Relaxed structures: PtSSe on MoSi2N4

In the stack, the two sheets are strained by up to about 3% to share a cell.

The stack (Mo13N52Pt9S9Se9Si26), relaxed in r2SCAN+rVV10:
118
Lattice="10.6235 0 0 -5.3117 9.2002 0 0 0 26.9382" pbc="T T F"
N 1.635 0.471 7.031
N 9.398 1.18 7.03
N 6.537 1.888 7.03
N 3.678 2.594 7.031
N 0.818 3.303 7.03
N -2.043 4.011 7.031
N 5.719 4.718 7.03
N 2.859 5.426 7.031
N 0 6.134 7.03
N -2.86 6.84 7.03
N 4.902 7.549 7.031
N 2.042 8.257 7.03
N -0.817 8.964 7.031
Si 6.129 0.237 7.505
Si 3.269 0.943 7.506
Si 0.409 1.651 7.505
Si 8.172 2.36 7.505
Si 5.312 3.067 7.507
Si 2.452 3.774 7.505
Si -0.408 4.483 7.506
Si 7.354 5.19 7.506
Si 4.494 5.897 7.506
Si 1.634 6.606 7.506
Si -1.226 7.312 7.506
Si -4.087 8.02 7.506
Si 3.677 8.729 7.505
N 6.128 0.236 9.245
N 3.269 0.943 9.246
N 0.409 1.652 9.245
N 8.172 2.359 9.245
N 5.312 3.067 9.246
N 2.452 3.775 9.245
N -0.408 4.483 9.246
N 7.355 5.19 9.246
N 4.495 5.897 9.245
N 1.634 6.605 9.246
N -1.226 7.313 9.246
N -4.085 8.02 9.245
N 3.677 8.728 9.244
Mo 0 0 10.477
Mo 7.763 0.708 10.478
Mo 4.903 1.416 10.479
Mo 2.044 2.123 10.478
Mo -0.817 2.831 10.478
Mo 6.946 3.539 10.479
Mo 4.086 4.246 10.479
Mo 1.226 4.954 10.48
Mo -1.634 5.662 10.481
Mo 6.129 6.369 10.479
Mo 3.268 7.077 10.478
Mo 0.408 7.785 10.48
Mo -2.451 8.492 10.48
N 6.128 0.237 11.713
N 3.269 0.944 11.714
N 0.41 1.651 11.709
N 8.172 2.36 11.71
N 5.311 3.067 11.714
N 2.453 3.774 11.713
N -0.407 4.482 11.714
N 7.354 5.189 11.714
N 4.494 5.897 11.713
N 1.634 6.606 11.714
N -1.226 7.313 11.716
N -4.087 8.019 11.711
N 3.677 8.729 11.708
Si 0.41 1.65 13.446
Si 8.174 2.361 13.448
Si -4.089 8.018 13.449
Si 3.676 8.73 13.444
Si 6.128 0.239 13.451
Si 3.269 0.942 13.452
Si 5.312 3.067 13.452
Si 2.453 3.773 13.452
Si -0.405 4.482 13.453
Si 7.354 5.189 13.454
Si 4.492 5.897 13.451
Si 1.634 6.607 13.453
Si -1.227 7.312 13.456
N 1.633 0.468 13.921
N 9.4 1.18 13.914
N 6.541 1.891 13.926
N 3.678 2.593 13.93
N 0.82 3.299 13.924
N -2.039 4.01 13.926
N 5.718 4.719 13.93
N 2.858 5.426 13.929
N 0.001 6.134 13.931
N -2.863 6.839 13.929
N 4.898 7.55 13.92
N 2.042 8.262 13.922
N -0.817 8.965 13.93
Se 2.082 1.195 17.327
Se 5.618 1.19 17.323
Se 9.159 1.193 17.328
Se 0.308 4.263 17.323
Se 3.853 4.258 17.321
Se 7.391 4.26 17.323
Se -1.459 7.326 17.323
Se 2.08 7.32 17.324
Se 5.628 7.325 17.325
Pt 0.311 0.17 18.72
Pt 3.851 0.169 18.72
Pt 7.391 0.169 18.717
Pt -1.461 3.239 18.717
Pt 2.081 3.237 18.718
Pt 5.622 3.237 18.716
Pt -3.23 6.304 18.719
Pt 0.31 6.303 18.718
Pt 3.852 6.302 18.715
S 0.309 2.216 19.974
S 3.851 2.215 19.975
S 7.392 2.214 19.974
S -1.458 5.282 19.975
S 2.082 5.283 19.973
S 5.622 5.281 19.973
S -3.231 8.347 19.977
S 0.31 8.347 19.974
S 3.851 8.347 19.972
